Relaxed point defects in MgTe (F-43m)

Each is one defect in a periodic cell, named by the atoms that it adds and removes. Nearby atoms may have rearranged, and its site needn't be the most stable one. Unless it was free, the lattice is the bulk crystal's, which may come from another functional.

Na in place of one Mg atom (Mg26NaTe27, charge +1), loosely relaxed in r2SCAN+rVV10:
54
Lattice="9.662 0 -9.662 0 9.662 -9.662 9.662 9.662 0" pbc="T T T"
Mg 16.313 16.314 -19.282
Te 10.343 10.366 -17.806
Te 14.722 14.721 -17.66
Te 18.033 18.02 -17.292
Te 14.262 11.265 -14.813
Te 11.248 14.289 -14.792
Te 17.715 14.552 -14.518
Te 14.533 17.715 -14.5
Te 11.336 8.043 -14.239
Te 8.042 11.33 -14.227
Mg 15.942 9.777 -13.148
Mg 9.796 15.966 -13.095
Mg 12.851 12.859 -12.993
Mg 3.245 9.662 -12.896
Mg 6.443 6.443 -12.848
Mg 13 6.463 -12.718
Mg 9.671 9.662 -12.697
Mg 6.473 12.996 -12.697
Te 17.43 11.482 -11.6
Te 11.446 17.492 -11.519
Te 14.444 14.459 -11.372
Te 11.255 4.842 -11.21
Te 8.024 8.024 -11.189
Te 14.633 8.171 -11.21
Te 4.844 11.258 -11.182
Te 11.331 11.324 -11.217
Te 8.179 14.63 -11.19
Mg 16.053 12.92 -9.74
Mg 12.922 16.063 -9.728
Mg 9.652 6.454 -9.57
Mg 6.464 9.648 -9.553
Mg 12.937 9.722 -9.603
Mg 9.733 12.926 -9.593
Te 8.01 4.789 -8.065
Te 4.801 8.004 -8.049
Te 11.297 8.093 -8.045
Te 8.107 11.29 -8.028
Te 14.552 11.328 -8
Te 11.349 14.536 -7.996
Mg 2.97 9.466 -6.556
Mg 9.457 2.98 -6.534
Mg 3.278 3.256 -6.379
Mg 6.45 6.431 -6.413
Mg 12.868 6.486 -6.433
Mg 9.694 9.674 -6.395
Mg 6.489 12.867 -6.434
Mg 6.393 0.206 -6.213
Mg 0.227 6.384 -6.224
Te 8.066 8.048 -4.82
Te 11.316 11.302 -4.811
Te 4.872 4.854 -4.722
Mg 9.661 12.907 -3.266
Na 8.996 9.067 -1.026
Mg 3.694 3.706 -0.279

Na in place of one Mg atom (Mg26NaTe27, charge +2, atomic moments summing to 0.6 μB), relaxed in r2SCAN+rVV10:
54
Lattice="9.662 0 -9.662 0 9.662 -9.662 9.662 9.662 0" pbc="T T T"
Te 10.313 10.337 -17.971
Te 14.724 14.741 -17.667
Te 18.028 18.005 -17.41
Mg 6.426 9.831 -15.906
Te 14.233 11.271 -14.88
Te 11.24 14.264 -14.84
Te 17.713 14.581 -14.547
Te 14.531 17.719 -14.512
Te 11.332 8.073 -14.293
Te 8.059 11.311 -14.269
Mg 15.837 9.774 -13.183
Mg 9.776 15.87 -13.117
Mg 12.796 12.806 -13.047
Mg 9.647 3.325 -12.906
Mg 6.487 6.5 -12.878
Mg 3.298 9.665 -12.862
Mg 12.972 6.488 -12.738
Mg 9.677 9.663 -12.712
Mg 6.489 12.96 -12.708
Te 17.255 11.627 -11.629
Te 14.463 14.429 -11.459
Te 11.599 17.305 -11.543
Te 11.251 4.87 -11.192
Te 8.037 8.04 -11.181
Te 14.614 8.185 -11.219
Te 11.326 11.323 -11.216
Te 8.178 14.609 -11.188
Te 4.859 11.255 -11.149
Mg 16.293 6.643 -9.655
Mg 6.333 3.303 -9.572
Mg 3.339 6.316 -9.582
Mg 9.656 6.479 -9.555
Mg 12.922 9.723 -9.597
Mg 9.733 12.913 -9.584
Mg 6.49 9.653 -9.534
Te 8.014 4.833 -8.02
Te 4.852 7.995 -8.01
Te 11.29 8.112 -8.022
Te 8.118 11.293 -8.001
Te 11.358 14.479 -7.953
Te 14.508 11.311 -7.949
Mg 9.462 2.934 -6.599
Mg 2.937 9.472 -6.639
Mg 6.484 12.886 -6.451
Mg 12.866 6.486 -6.443
Mg 9.703 9.691 -6.372
Mg 3.26 3.225 -6.282
Mg 0.221 6.414 -6.266
Mg 6.472 6.446 -6.32
Te 4.872 4.852 -4.683
Te 8.098 8.091 -4.722
Te 11.278 11.28 -4.702
Na 8.969 9.013 -1.314
Mg 3.697 3.718 -0.277

Na in place of one Mg atom (Mg26NaTe27, charge +3), relaxed in r2SCAN+rVV10:
54
Lattice="9.662 0 -9.662 0 9.662 -9.662 9.662 9.662 0" pbc="T T T"
Te 10.379 10.401 -18.114
Te 14.794 14.822 -17.826
Te 18.077 18.063 -17.633
Te 14.241 11.3 -15.013
Te 11.257 14.28 -14.983
Te 17.721 14.628 -14.692
Te 14.569 17.749 -14.669
Te 11.307 8.102 -14.368
Te 8.079 11.303 -14.345
Mg 15.702 9.852 -13.15
Mg 12.718 12.741 -13.21
Mg 9.857 15.716 -13.073
Mg 6.551 6.582 -13.047
Mg 9.472 3.483 -12.846
Mg 3.477 9.49 -12.778
Mg 9.668 9.667 -12.753
Mg 12.85 6.507 -12.724
Mg 6.515 12.833 -12.652
Te 14.457 14.442 -11.658
Te 16.733 12.092 -11.649
Te 12.076 16.77 -11.565
Te 14.508 8.227 -11.251
Te 11.329 11.338 -11.274
Te 8.017 8.039 -11.222
Te 8.231 14.504 -11.185
Te 11.168 4.885 -11.128
Te 4.867 11.175 -11.04
Mg 12.858 9.748 -9.589
Mg 9.593 6.531 -9.513
Mg 6.543 9.588 -9.457
Mg 9.762 12.841 -9.543
Mg 6.197 3.386 -9.249
Mg 3.412 6.181 -9.208
Te 11.225 8.16 -7.987
Te 7.957 4.939 -7.892
Te 8.169 11.225 -7.931
Te 4.958 7.939 -7.846
Te 14.347 11.317 -7.82
Te 11.354 14.315 -7.783
Mg 9.466 2.95 -6.67
Mg 2.949 9.486 -6.697
Mg 12.908 6.491 -6.586
Mg 6.478 12.937 -6.59
Mg 6.503 0.166 -6.372
Mg 0.197 6.498 -6.383
Mg 9.699 9.663 -6.213
Mg 3.149 3.095 -5.966
Mg 6.482 6.434 -6.027
Te 4.824 4.782 -4.504
Te 8.144 8.125 -4.437
Te 11.153 11.14 -4.296
Na 9.52 9.493 -1.74
Mg 3.712 3.75 -0.36
Mg 6.697 6.718 -0.214
